Relaxed structures from a DFT study of an O vacancy near the interface of amorphous Al2O3 on amorphous SiO2

They can include metastable forms and reference structures, such as a clean host or a free molecule. Learned potentials proposed many of the starting structures, and made any amorphous part.

A periodic cell (Al104O295Si70, charge +1, net moment 1 μB), relaxed in HSE06:
469
Lattice="11 11 0 -11 11 0 0 0 24.3453" pbc="T T T"
Al 2.153 8.809 0.032
Al 5.361 12.013 0.027
Al 2.227 2.673 0.139
Al 2.473 13.917 0.076
O 0.588 2.094 0.229
O -7.372 9.382 0.197
Al -5.243 12.232 0.203
O 0.967 13.025 0.233
O 2.834 6.057 0.258
Si 6.931 7.353 0.321
O 3.964 8.856 0.334
O 2.929 17.465 0.278
Si -2.319 5.349 0.412
Si -4.11 7.596 0.371
O 4.103 13.221 0.396
Si -2.355 16.129 0.511
O 2.178 10.531 0.63
Al -5.364 15.557 0.742
Al 5.867 15.951 0.694
Al -0.746 3.04 0.841
Al 0.501 11.36 0.84
O -5.855 13.796 0.754
Al -0.504 13.866 0.824
O -7.969 12.227 0.906
Al -0.037 0.583 0.964
O -3.489 4.477 1.186
O 5.888 6.489 1.237
Al -1.243 7.864 1.185
Al -1.295 18.718 1.234
O -5.117 6.66 1.3
O 7.959 8.265 1.286
O -3.017 8.431 1.275
O -1.236 12.355 1.299
O 9.447 12.509 1.338
O -3.598 15.363 1.291
Al -7.348 10.686 1.477
O -1.595 6.154 1.641
O 1.779 8.084 1.604
Al 3.68 10.199 1.563
O 2.584 3.542 1.689
O 5.081 11.271 1.68
O 2.589 14.608 1.738
O -1.591 17.011 1.683
O 1.802 19.148 1.654
O -5.734 11.379 1.751
Al 2.338 6.406 1.867
Al -7.058 13.482 2.014
Al 2.352 17.494 2.037
Al 4.137 13.912 2.126
O 5.333 15.148 2.139
O -0.217 3.609 2.395
O -0.113 14.59 2.375
O -0.537 8.543 2.587
O 0.544 10.869 2.589
O -10.565 10.978 2.558
Al -2.41 12.275 2.597
O -0.559 19.548 2.551
Al 8.409 12.267 2.718
O 1.097 5.564 2.768
O 7.415 10.834 2.788
Al 1.126 20.313 2.825
Al -0.753 5.245 2.945
Al 5.33 6.741 2.935
Al 7.335 9.07 2.864
Al -3.609 9.165 2.912
Al 1.205 9.214 2.872
O -3.46 10.9 2.857
O 1.158 16.571 2.86
Al -3.96 4.17 3.044
O -8.037 10.133 3.002
Al -0.69 16.19 2.987
Al 1.484 3.755 3.079
Al -5.622 6.886 3.064
O 5.767 8.405 3.067
O -5.2 8.54 3.08
O -3.849 13.339 3.092
O 7.008 13.305 3.079
Al -3.801 15.162 3.122
O 3.569 6.506 3.217
O 3.022 9.924 3.157
Al 5.84 11.879 3.248
Al 1.502 14.708 3.158
Al -5.019 11.97 3.32
O 3.62 17.561 3.284
O -6.602 13.041 3.647
O 4.351 12.989 3.605
O -2.321 4.468 3.68
O -2.193 15.418 3.745
O 1.626 2.062 3.805
O 1.614 13.042 3.909
O -4.718 16.535 3.93
Al 0.262 1.016 4.05
O -4.7 5.654 3.983
Al 0.309 11.896 3.989
O -1.395 12.415 4.027
O -2.623 8.396 4.113
O 8.376 8.419 4.099
O 9.496 12.367 4.074
O -0.839 6.278 4.338
Al -0.827 8.01 4.338
O -0.8 17.307 4.329
Al -0.834 19.034 4.325
O 2.605 4.151 4.431
O 2.723 15.121 4.413
O 0.953 8.553 4.504
O 0.951 19.628 4.458
Al -7.193 10.4 4.562
Al 3.821 10.297 4.676
O -5.482 10.898 4.671
O 5.504 10.852 4.672
Al 2.991 5.798 4.805
Al 3.017 16.777 4.847
Al -7.92 13.433 4.959
Al 3.11 13.37 4.985
Al -1.919 5.209 5.339
Al -1.83 16.224 5.379
O -0.11 3.067 5.53
O -7.459 8.902 5.504
O -10.801 10.943 5.505
O 0.234 10.903 5.496
O -8.082 11.598 5.536
Al -1.588 13.409 5.476
O -0.132 14.358 5.456
Al -1.661 2.298 5.574
O 3.529 8.823 5.616
O 2.955 11.554 5.589
O 4.38 5.71 5.818
Al -4.802 5.972 5.815
Al -3.113 8.24 5.828
Al 7.859 8.214 5.804
Al -4.807 16.941 5.773
O 4.389 16.728 5.869
Al 1.868 19.397 5.914
Al 1.839 8.351 5.976
O -3.024 17.395 5.957
O -2.637 3.661 6.073
O -3.014 6.411 6.051
O 1.969 6.617 6.149
O -4.916 7.768 6.149
O 7.95 10.027 6.123
O -3.034 10.065 6.107
O -2.616 14.695 6.097
O 1.998 17.663 6.136
O 6.083 7.726 6.188
O -1.175 8.348 6.187
Al 6.489 11.038 6.212
Al -4.502 11.067 6.211
O -1.163 19.366 6.19
Al -1.317 10.445 6.467
Al 9.674 10.381 6.511
O -4.411 12.713 6.537
O 6.584 12.691 6.529
Al -9.418 11.186 6.596
Al 1.587 11.165 6.617
O -0.718 5.426 6.696
O -7.511 13.993 6.657
O 3.505 13.987 6.671
O -0.68 16.53 6.745
Al -6.298 8.619 6.809
O -1.512 12.25 6.777
Al 4.706 8.545 6.889
O 9.396 12.165 6.881
Al -0.028 3.88 7.048
O -4.923 15.607 7.024
O 6.09 15.605 7.033
Al -0.016 14.965 7.065
O -5.407 10.048 7.25
Al -3.895 14.198 7.16
Al 7.09 14.177 7.168
Al 4.315 4.55 7.265
O -9.295 9.54 7.318
O 5.578 10.019 7.253
Al 4.331 15.55 7.3
O 1.678 9.525 7.362
Al -1.212 6.863 7.608
O 1.265 1.452 7.745
O 1.529 4.232 7.695
O 1.264 12.479 7.714
O 1.56 15.274 7.692
Al -1.151 17.945 7.655
Al 1.819 5.941 7.861
Al 1.855 16.988 7.866
O 10.165 10.427 8.238
O -0.883 10.484 8.198
Al 2.51 2.816 8.258
O 3.525 5.857 8.335
Al 2.512 13.828 8.255
Al -0.493 1.284 8.391
O -0.885 3.087 8.405
Al -0.494 12.326 8.354
O -0.868 14.129 8.392
O 3.548 16.868 8.365
O 0.422 6.936 8.458
O -2.25 8.105 8.508
O -7.013 8.753 8.454
O 3.988 8.758 8.521
O 0.481 17.994 8.488
O -2.23 19.125 8.534
O -2.282 16.703 8.736
O -2.295 5.682 8.755
Al -8.565 9.396 8.994
Al 2.425 9.392 9.02
Al -5.29 9.588 8.982
Al 5.712 9.607 8.992
O -3.652 14.309 8.955
O 7.344 14.292 8.962
O -6.758 14.584 8.952
O 4.26 14.59 8.963
Al -2.063 9.695 9.233
Al 8.945 9.703 9.276
O -3.678 10.367 9.317
O 7.327 10.374 9.334
Al -2.031 15.059 9.349
Al -2.03 4.034 9.362
Al -3.261 6.994 9.418
Al -3.257 17.995 9.397
O -4.788 7.908 9.625
O 6.216 7.902 9.582
O -5.939 11.088 9.714
O 5.065 11.116 9.71
Al -5.191 14.634 9.831
O 1.919 2.732 9.947
O 1.923 13.743 9.94
Al 5.818 14.638 9.854
O -8.564 10.861 9.961
O 2.427 10.875 9.952
Al 3.691 5.331 10.126
O -0.162 1.016 10.214
O 1.736 5.455 10.163
Al 0.655 6.877 10.238
O -0.166 12.034 10.18
Al 3.715 16.347 10.152
O 1.758 16.468 10.193
O 1.87 8.211 10.287
Al 0.692 17.896 10.272
O 1.915 19.225 10.296
O -5.414 16.276 10.375
O 5.609 16.281 10.404
Al -4.329 11.618 10.514
Al 6.671 11.631 10.524
O -1.474 9.865 10.838
Al -9.408 12.24 10.822
Al 1.582 12.249 10.81
O -1.224 4.156 10.903
O 9.512 9.869 10.888
O -2.708 12.211 10.903
O 8.295 12.218 10.922
O -1.235 15.164 10.892
O -3.227 6.744 11.148
O 3.982 6.873 11.08
Al -6.97 10.825 11.105
Al 4.023 10.832 11.093
O -5.087 13.393 11.099
O 5.923 13.391 11.115
O -3.233 17.725 11.122
O 4.014 17.881 11.122
Al -5.137 6.966 11.235
Al 5.834 6.957 11.169
O -0.697 7.253 11.19
Si -1.348 11.412 11.203
Si 9.649 11.415 11.242
O -0.695 18.257 11.179
Al 1.506 3.959 11.277
Al 1.526 14.961 11.286
Si 2.917 7.982 11.595
Si 2.942 18.993 11.613
O 3.313 4.159 11.675
O 3.34 15.152 11.673
O 3.663 9.328 11.843
O -7.309 9.331 11.887
O -5.188 10.908 11.943
O 5.801 10.905 11.939
O -7.903 11.992 12.048
O 3.094 11.995 12.042
Si -1.964 18.062 12.137
O 0.945 2.365 12.201
O -3.395 3.952 12.247
Si -1.955 7.073 12.161
O 0.942 13.366 12.188
O -3.418 14.971 12.232
Si -1.82 4.287 12.403
Si -1.84 15.284 12.387
O 0.903 4.959 12.604
Si -4.571 13.949 12.594
Si 6.451 13.932 12.61
O 0.932 15.943 12.628
O 1.996 7.373 12.75
O 5.968 7.784 12.7
O -0.819 11.627 12.713
O 1.994 18.369 12.737
O -4.987 7.743 12.809
O 10.173 11.64 12.751
O -1.744 16.746 13.041
O -1.751 5.749 13.056
O -2.463 19.225 13.134
O -2.431 8.238 13.169
Si -0.201 2.021 13.333
Si 3.702 4.027 13.27
Si -0.215 13.012 13.309
O 5.329 14.842 13.334
O -5.696 14.856 13.318
Si 3.73 15.022 13.268
O -1.25 3.211 13.431
O -1.274 14.193 13.399
Si -4.91 11.236 13.504
Si 6.079 11.218 13.501
O -4.146 12.681 13.506
O 6.861 12.654 13.516
Si 1.648 5.989 13.559
Si 1.691 16.982 13.56
Si 7.023 8.375 13.746
Si -7.756 12.109 13.682
Si 3.239 12.111 13.675
Si -3.928 8.398 13.822
O 3.077 5.313 14.032
O -7.889 13.69 13.993
O 3.118 13.694 13.983
O 3.13 16.324 14.018
O -4.123 10.003 14.133
O 6.851 9.969 14.119
O -6.351 11.503 14.18
O 4.64 11.497 14.177
O -8.874 11.197 14.389
O 2.111 11.21 14.382
O 0.704 6.435 14.766
O 0.169 12.768 14.849
O 0.79 17.429 14.794
O 0.199 1.767 14.869
O 6.893 7.586 15.149
O -3.981 7.72 15.291
Si -9.925 11.601 15.551
Si 1.105 11.672 15.564
O 0.21 21.348 16.031
Si 0.051 6.521 16.221
O 0.285 10.451 16.179
Si 0.11 17.476 16.231
O -1.16 5.458 16.43
O -1.063 16.376 16.408
O -0.499 8.015 16.517
O -0.526 18.936 16.503
Si 6.864 7.727 16.747
O 1.99 12.39 16.691
O -9.12 12.175 16.806
Si -4.108 7.809 16.891
O 7.129 9.322 17.061
Si -0.276 20.357 17.208
O 1.216 6.187 17.271
O 5.473 7.154 17.332
O -5.573 7.288 17.34
Si -0.196 9.392 17.298
O 1.251 17.179 17.318
O -3.838 9.37 17.36
O -3.111 17.663 17.392
O -2.784 12.123 17.542
O 8.1 12.137 17.5
O 1.727 3.626 17.629
O -3.188 6.663 17.564
Si -2.112 5.485 17.747
Si -2.099 16.451 17.652
O -2.741 14.948 17.801
O 3.235 8.122 17.921
O -7.807 8.295 17.929
O 9.427 9.952 17.936
Si 7.924 10.503 17.872
O 1.831 14.675 17.93
O -2.737 3.959 17.955
Si 1.961 2.114 18.091
O -1.474 9.947 18.094
Si -2.956 10.552 18.089
Si 2.048 13.101 18.115
Si 1.913 5.113 18.223
O 3.481 5.509 18.264
Si 4.262 6.938 18.34
Si -6.762 7.138 18.381
Si 1.928 16.212 18.395
O 0.775 20.2 18.411
O 0.895 9.179 18.453
Si 8.113 13.433 18.542
Si -2.882 13.483 18.485
O 3.476 16.698 18.464
O 3.484 12.832 18.816
O -7.579 12.962 18.777
O -1.186 6.062 18.962
Si 2.359 8.911 19.008
Si -8.754 9.049 18.987
O -1.286 16.954 18.965
O 0.954 12.369 19.09
O 0.898 1.583 19.218
O -4.344 13.31 19.185
O 3.105 10.291 19.319
O -8.155 10.484 19.326
O 7.123 10.555 19.273
O 6.762 13.186 19.435
O -3.609 10.796 19.567
O -1.712 2.269 19.669
O 1.147 5.108 19.662
O -1.781 13.411 19.702
O 1.108 16.326 19.797
O 4.68 7.086 19.913
O -6.277 7.418 19.927
Si -7.511 11.821 19.922
Si 3.543 11.684 19.959
Si -0.283 5.625 20.234
Si 6.545 11.751 20.182
Si -4.513 12.018 20.155
O 2.313 7.994 20.344
O -6.014 11.503 20.303
Si -0.396 16.711 20.284
O 2.286 19.15 20.342
O 5.005 11.586 20.544
Si 0.967 12.288 20.72
Si 0.973 1.369 20.83
O -1.289 4.573 20.917
Si -1.36 3.008 21.076
Si 3.604 7.362 21.111
Si -7.36 7.696 21.1
Si -1.17 14.023 21.081
O -1.245 15.609 21.104
O 2.513 12.072 21.165
O -8.438 12.304 21.184
O 0.409 13.7 21.228
O -10.698 11.03 21.441
O 0.032 11.169 21.374
O -0.276 17.891 21.351
O 0.123 2.538 21.54
O 0.047 6.586 21.462
O 7.269 11.566 21.595
O -4.148 12.484 21.64
O -0.903 8.863 21.898
O 3.235 6.054 21.959
O -6.811 8.917 22.031
O 3.426 17.398 22.037
O 4.238 8.52 22.057
O -2.484 2.738 22.204
O -1.075 20.082 22.312
O -1.869 13.404 22.388
Si -0.833 10.352 22.47
Si 0.021 7.729 22.573
O -2.358 10.852 22.56
Si -0.107 18.818 22.634
Si 10.467 10.524 22.726
Si -2.996 12.312 22.735
Si 7.945 12.354 22.8
O 1.496 8.261 22.933
O 1.444 19.224 22.866
O 9.251 11.479 23.202
O 2.67 3.768 23.263
Si 3.425 5.204 23.339
Si 4.918 9.146 23.343
Si -6.18 9.538 23.349
O 5.013 10.725 23.311
O 2.445 15.21 23.297
Si 3.433 16.456 23.334
O -5.847 11.072 23.403
O 6.312 8.379 23.627
O -5.986 16.005 23.556
O 4.933 15.976 23.644
O -4.945 8.574 23.795
O -3.27 6.419 23.938
O -3.119 17.239 23.947
O -0.676 7.37 23.996
O -0.227 10.353 23.97
O 6.938 12.621 24.026
O -0.557 18.312 24.097
O 0.299 21.386 24.135
O -1.315 4.294 24.158
O -3.599 12.523 24.202
O -1.314 15.104 24.285
Al 2.295 19.176 24.318

A periodic cell (Al104O295Si70), relaxed in HSE06:
469
Lattice="11 11 0 -11 11 0 0 0 24.3453" pbc="T T T"
Al -5.589 12.006 0.015
Al 2.469 2.559 0.066
Al 5.375 12.008 0.061
O -7.37 12.25 0.084
Al 2.489 13.89 0.086
Al 2.153 19.794 0.075
O -7.12 9.312 0.155
O 0.827 1.933 0.254
Si -3.995 7.42 0.331
Si 6.954 7.392 0.304
O 3.891 8.915 0.271
O 0.947 13.049 0.258
O 3.092 17.204 0.338
Si -2.186 5.211 0.445
O 2.966 5.992 0.366
O 4.089 13.153 0.44
Si -2.3 16.196 0.524
Al 5.95 15.826 0.643
O 2.156 10.605 0.662
Al -0.548 2.892 0.782
O -9.245 10.385 0.822
Al -5.293 15.712 0.846
Al 0.184 0.358 0.909
Al 0.477 11.418 0.895
Al -0.491 13.916 0.86
Al -1.221 18.811 1.137
O -3.389 4.366 1.192
O 5.893 6.533 1.245
Al -1.218 7.797 1.211
O -2.98 8.346 1.249
O 7.988 8.298 1.234
O -1.441 1.46 1.262
O -4.979 6.522 1.3
Al -7.509 10.794 1.314
O -1.287 12.42 1.291
O -3.549 15.442 1.34
O 1.768 8.12 1.56
Al 3.664 10.224 1.556
O 2.735 3.259 1.706
O -1.483 6.07 1.662
O 5.112 11.219 1.691
O -5.809 11.404 1.698
O -1.531 17.097 1.671
O 1.892 19.06 1.662
O 2.602 14.551 1.76
Al 2.362 6.481 1.885
Al 2.457 17.441 1.939
Al 4.158 13.886 2.142
O 5.399 15.072 2.111
O -0.092 3.56 2.353
O -0.082 14.624 2.402
O -0.484 19.606 2.46
O -0.513 8.525 2.589
O 0.515 10.891 2.623
Al -2.412 12.262 2.615
Al 8.509 12.27 2.634
O -10.644 11.04 2.694
Al -6.793 14.523 2.675
Al 1.271 20.435 2.693
Al 7.435 9.111 2.822
O -3.464 10.884 2.77
O 7.478 10.852 2.753
O 1.253 5.5 2.863
Al -3.598 9.139 2.862
Al 1.196 9.237 2.867
O 1.253 16.569 2.888
Al 1.575 3.653 3.002
Al -3.898 4.117 3.031
Al -0.682 5.154 2.977
Al -5.563 6.801 3.015
Al 5.398 6.829 2.963
O -7.966 10.246 2.993
Al -0.592 16.273 2.963
O -5.145 8.453 3.092
O 5.865 8.458 3.073
O 7.072 13.275 3.076
O -3.815 13.351 3.079
Al -3.695 15.154 3.139
O 3.637 6.605 3.197
O 3.022 9.922 3.153
Al 5.912 11.862 3.234
Al -5.056 11.979 3.205
Al 1.54 14.715 3.174
O 3.696 17.504 3.252
O 4.382 12.954 3.617
O -2.246 4.41 3.693
O -6.443 13.142 3.742
O -2.112 15.476 3.732
O 1.626 13.043 3.945
O -4.712 16.514 3.896
O 1.645 2.145 4.013
O -4.654 5.58 3.986
Al 0.314 11.916 4.027
O -1.397 12.415 4.046
Al 0.25 1.062 4.099
O 3.069 4.132 4.091
O -2.589 8.416 4.092
O 9.487 12.416 4.085
O -2.535 19.457 4.06
Al -0.733 19.103 4.231
O -0.786 6.258 4.322
Al -0.811 7.995 4.332
O -0.731 17.367 4.323
O 2.772 15.099 4.428
O 1.006 19.721 4.387
O 0.973 8.558 4.496
Al -7.125 10.365 4.523
O -5.432 10.906 4.614
Al 3.048 5.815 4.73
Al 3.848 10.317 4.661
O 5.542 10.845 4.667
Al 3.044 16.783 4.783
Al -7.796 13.333 4.988
Al 3.144 13.367 4.996
Al -1.884 5.204 5.338
Al -1.769 16.259 5.352
O -0.174 3.179 5.521
O -7.42 8.882 5.475
O 0.245 10.907 5.517
Al -1.586 13.42 5.487
O -0.128 14.36 5.479
Al -1.699 2.346 5.562
O 3.563 8.826 5.598
O -10.775 10.991 5.553
O 2.98 11.547 5.605
O -7.981 11.565 5.572
O 4.403 5.749 5.798
Al -4.786 5.959 5.8
Al -3.112 8.243 5.794
Al 7.931 8.236 5.756
Al -4.768 16.959 5.764
Al 1.89 19.418 5.841
O 4.393 16.738 5.859
O -2.993 17.41 5.904
O -2.991 6.417 6.016
Al 1.877 8.344 5.952
O -2.663 3.7 6.104
O 1.99 6.585 6.076
O 7.985 10.045 6.104
O -3.023 10.07 6.092
O -2.626 14.717 6.057
O 2 17.679 6.078
O 6.126 7.745 6.157
O -4.892 7.756 6.161
O -1.161 8.345 6.182
Al 6.519 11.047 6.202
Al -4.496 11.08 6.168
O -1.126 19.385 6.184
Al 9.704 10.417 6.499
Al -1.314 10.451 6.464
O 6.587 12.699 6.54
Al -9.366 11.19 6.596
Al 1.607 11.161 6.627
O -4.417 12.717 6.566
O -7.541 14.072 6.616
O -0.7 5.467 6.709
O 3.517 13.986 6.694
O -0.666 16.546 6.749
Al -6.282 8.61 6.792
O -1.516 12.259 6.786
Al 4.749 8.563 6.869
O 9.407 12.207 6.874
O -4.912 15.629 7.01
Al -0.055 3.909 7.07
Al -3.885 14.212 7.148
Al -0.011 14.977 7.078
O 6.078 15.626 7.063
O -5.4 10.055 7.214
Al 7.068 14.193 7.181
Al 4.329 4.588 7.253
O -9.266 9.532 7.293
O 5.615 10.029 7.256
Al 4.318 15.578 7.293
O 1.708 9.508 7.353
Al -1.202 6.903 7.593
Al -1.124 17.992 7.63
O 1.293 1.471 7.734
O 1.514 4.248 7.699
O 1.272 12.478 7.722
O 1.565 15.291 7.696
Al 1.818 5.953 7.81
Al 1.854 17.018 7.788
O -0.874 10.487 8.194
O 10.172 10.455 8.232
Al 2.508 2.843 8.253
O 3.517 5.877 8.32
Al 2.513 13.842 8.265
Al -0.481 1.303 8.376
O -0.884 3.104 8.424
O 0.455 6.964 8.44
O -6.994 8.762 8.443
Al -0.489 12.331 8.353
O -0.87 14.138 8.395
O 3.524 16.894 8.353
O -2.239 8.116 8.507
O 4.018 8.759 8.505
O 0.498 18.003 8.479
O -2.213 19.143 8.536
O -2.294 5.691 8.741
O -2.276 16.721 8.74
O -3.647 14.333 8.946
O -6.75 14.598 8.92
Al -8.557 9.387 8.975
Al 2.452 9.385 9.015
Al -5.291 9.6 8.95
Al 5.727 9.618 8.996
O 7.328 14.297 8.975
O 4.234 14.626 8.987
Al -2.068 9.707 9.22
Al 8.952 9.727 9.264
O -3.682 10.379 9.298
O 7.335 10.397 9.337
Al -2.048 4.048 9.362
Al -3.259 7.001 9.4
Al -2.028 15.078 9.351
Al -3.234 18.018 9.415
O -4.781 7.918 9.608
O 6.236 7.925 9.618
O -5.946 11.092 9.701
O 5.068 11.119 9.72
Al -5.188 14.65 9.819
O 1.933 2.738 9.946
O -8.566 10.856 9.947
O 1.917 13.737 9.95
Al 5.804 14.651 9.864
O 2.435 10.865 9.957
Al 3.695 5.358 10.127
Al 3.693 16.349 10.141
O -0.159 1.029 10.206
O 1.753 5.461 10.179
Al 0.676 6.883 10.223
O -0.169 12.032 10.18
O 1.754 16.46 10.227
O 1.897 8.212 10.294
Al 0.697 17.89 10.264
O 1.915 19.226 10.286
O -5.411 16.291 10.371
O 5.601 16.292 10.406
Al -4.338 11.623 10.496
Al 6.674 11.646 10.532
O -1.486 9.866 10.828
Al -9.407 12.24 10.813
Al 1.58 12.24 10.815
O -1.262 4.164 10.908
O 9.514 9.88 10.88
O -2.716 12.214 10.891
O 8.296 12.232 10.932
O -1.224 15.162 10.894
O -3.22 6.744 11.13
O 4.003 6.883 11.105
Al -6.978 10.818 11.094
Al 4.029 10.834 11.107
O -5.089 13.404 11.084
O 5.916 13.408 11.131
O -3.221 17.739 11.142
O 4.009 17.886 11.108
Al -5.142 6.974 11.209
Al 5.858 6.967 11.21
O -0.682 7.253 11.17
Si -1.36 11.411 11.194
Si 9.652 11.427 11.235
O -0.685 18.253 11.191
Al 1.526 3.96 11.283
Al 1.518 14.954 11.299
Si 2.928 7.986 11.615
Si 2.935 18.99 11.607
O 3.331 4.16 11.67
O 3.326 15.144 11.698
O -7.323 9.331 11.89
O 3.68 9.328 11.864
O -5.198 10.915 11.927
O 5.804 10.915 11.948
O -7.917 11.978 12.047
Si -1.946 7.078 12.137
O 3.084 11.982 12.059
O 0.947 2.37 12.195
O 0.933 13.345 12.2
O -3.406 14.966 12.221
Si -1.95 18.064 12.16
O -3.421 3.98 12.294
Si -1.841 4.296 12.411
Si -1.827 15.277 12.391
O 0.919 4.954 12.611
Si 6.428 13.95 12.633
Si -4.565 13.951 12.58
O 0.907 15.919 12.645
O -0.841 11.614 12.707
O 10.18 11.643 12.742
O 1.987 18.351 12.724
O 2.004 7.375 12.767
O 6.001 7.744 12.783
O -4.986 7.767 12.77
O -1.739 5.765 13.049
O -2.424 8.25 13.136
O -1.743 16.737 13.05
O -2.443 19.214 13.178
Si -0.204 2.026 13.326
Si 3.716 4.025 13.265
Si -0.227 12.988 13.316
O -5.682 14.862 13.313
Si 3.699 15.016 13.294
O -1.254 3.215 13.423
O -1.275 14.18 13.407
O 5.299 14.841 13.366
Si -4.916 11.237 13.487
Si 6.078 11.229 13.513
O -4.152 12.681 13.492
O 6.848 12.669 13.531
Si 1.662 5.982 13.568
Si 1.656 16.979 13.562
Si -7.764 12.101 13.682
Si 3.224 12.098 13.695
Si -3.923 8.407 13.785
Si 7.052 8.384 13.814
O 3.096 5.311 14.031
O -7.877 13.686 13.979
O 3.094 13.679 14.008
O 3.086 16.314 14.046
O -4.113 10.011 14.107
O 6.869 9.991 14.126
O -6.355 11.493 14.17
O 4.635 11.491 14.186
O -8.883 11.203 14.409
O 2.11 11.184 14.409
O 0.725 6.405 14.788
O 0.719 17.456 14.757
O 0.179 1.764 14.862
O 0.139 12.703 14.854
O -3.991 7.713 15.241
O 6.954 7.709 15.28
Si -9.924 11.633 15.576
Si 1.053 11.586 15.57
O 0.242 10.33 16.127
O 0.233 21.401 16.144
Si 0.008 6.482 16.212
Si 0.046 17.508 16.202
O -1.186 5.404 16.408
O -1.163 16.446 16.386
O -0.624 7.951 16.458
O -0.553 18.983 16.478
Si -4.136 7.809 16.84
O 1.857 12.24 16.782
O -9.096 12.298 16.767
Si 6.838 7.79 16.884
O 1.135 6.197 17.317
O -5.588 7.242 17.269
O 5.416 7.166 17.344
Si -0.292 9.308 17.261
O -3.892 9.382 17.289
O 7.057 9.364 17.349
O 1.202 17.16 17.257
Si -0.281 20.358 17.268
O -3.187 6.69 17.517
O 8.156 12.129 17.547
O -2.794 12.15 17.541
O -3.159 17.707 17.537
Si -2.167 5.465 17.703
O 1.711 14.623 17.738
Si -2.109 16.505 17.706
O 1.561 3.646 17.791
O -2.82 3.961 17.847
O -7.857 8.132 17.876
O -2.744 14.995 17.872
O 3.204 8.164 17.964
O -1.541 9.938 18.044
O 9.431 9.928 18.034
Si -3.018 10.564 18.041
Si 1.829 2.107 18.141
Si 7.955 10.549 18.07
Si 1.882 13.084 18.133
Si 1.814 5.149 18.318
O 3.391 5.537 18.307
Si -6.777 7.001 18.302
Si 1.905 16.134 18.261
O 3.474 16.55 18.281
Si 4.207 6.952 18.362
O 0.746 8.974 18.437
Si -2.943 13.503 18.501
Si 7.998 13.481 18.502
O 0.761 20.089 18.457
Si -8.734 8.941 18.95
O 3.309 12.855 18.856
O -7.753 12.978 18.907
O -1.187 17.041 18.934
O -1.297 5.948 18.985
Si 2.218 8.854 19.029
O 0.732 1.393 19.13
O -8.098 10.397 19.092
O -4.447 13.292 19.099
O 6.494 13.263 19.098
O 0.777 12.487 19.185
O 2.726 10.33 19.34
O -3.72 10.781 19.497
O 7.304 10.792 19.549
O 1.153 16.193 19.7
O -1.971 2.415 19.779
O 1.075 5.226 19.766
O -1.909 13.418 19.771
O 4.668 7.079 19.927
O -6.302 7.216 19.85
Si -7.637 11.699 19.895
Si 3.354 11.661 19.949
Si -4.627 12.003 20.084
Si 6.336 11.987 20.099
Si -0.292 16.706 20.243
Si -0.395 5.677 20.298
O 4.873 11.371 20.267
O -6.125 11.499 20.29
O 2.346 19.121 20.344
O 2.283 7.927 20.358
Si 0.772 1.23 20.765
Si 0.82 12.331 20.817
O -1.281 15.693 21.014
O -1.308 4.623 21.115
Si 3.608 7.377 21.128
Si -7.314 7.567 21.079
O -8.67 11.935 21.141
Si -1.344 14.115 21.134
Si -1.343 3.035 21.152
O 2.392 12.101 21.203
O 0.212 2.623 21.336
O -0.158 6.831 21.37
O 10.81 11.13 21.426
O 0.196 13.683 21.412
O 0.052 17.78 21.364
O -0.09 11.174 21.465
O -4.232 12.482 21.537
O 6.634 12.556 21.56
O -6.693 8.792 21.933
O 4.207 8.604 22.005
O 3.44 17.302 22.034
O -1.143 19.868 22.032
O 3.348 6.107 22.074
O -1.195 8.994 22.125
O -2.232 13.744 22.414
O -2.158 2.532 22.453
Si 9.884 10.384 22.541
Si -0.113 7.869 22.582
Si -0.985 10.496 22.642
O 8.382 10.971 22.591
Si -0.027 18.821 22.575
Si 7.704 12.423 22.738
Si -3.268 12.572 22.794
O 1.392 8.407 22.865
O -2.395 11.218 22.909
O 1.433 19.417 22.931
O -5.366 10.719 23.249
O 2.559 15.082 23.225
O 2.599 3.814 23.257
Si 4.892 9.18 23.313
Si -6 9.286 23.28
O 5.084 10.748 23.285
Si 3.459 5.159 23.395
Si 3.524 16.363 23.353
O -4.837 8.21 23.622
O 6.247 8.344 23.609
O -5.981 15.745 23.641
O 5.062 15.858 23.56
O -3.099 6.268 23.937
O -3.142 17.24 23.946
O -0.603 7.359 24.033
O -0.578 18.293 23.997
O -0.24 10.367 24.076
O 6.932 12.68 24.13
O -4.154 12.945 24.102
O -0.585 21.373 24.056
O -1.122 4.224 24.196
Al 2.054 8.932 24.329
O -1.271 15.156 24.315
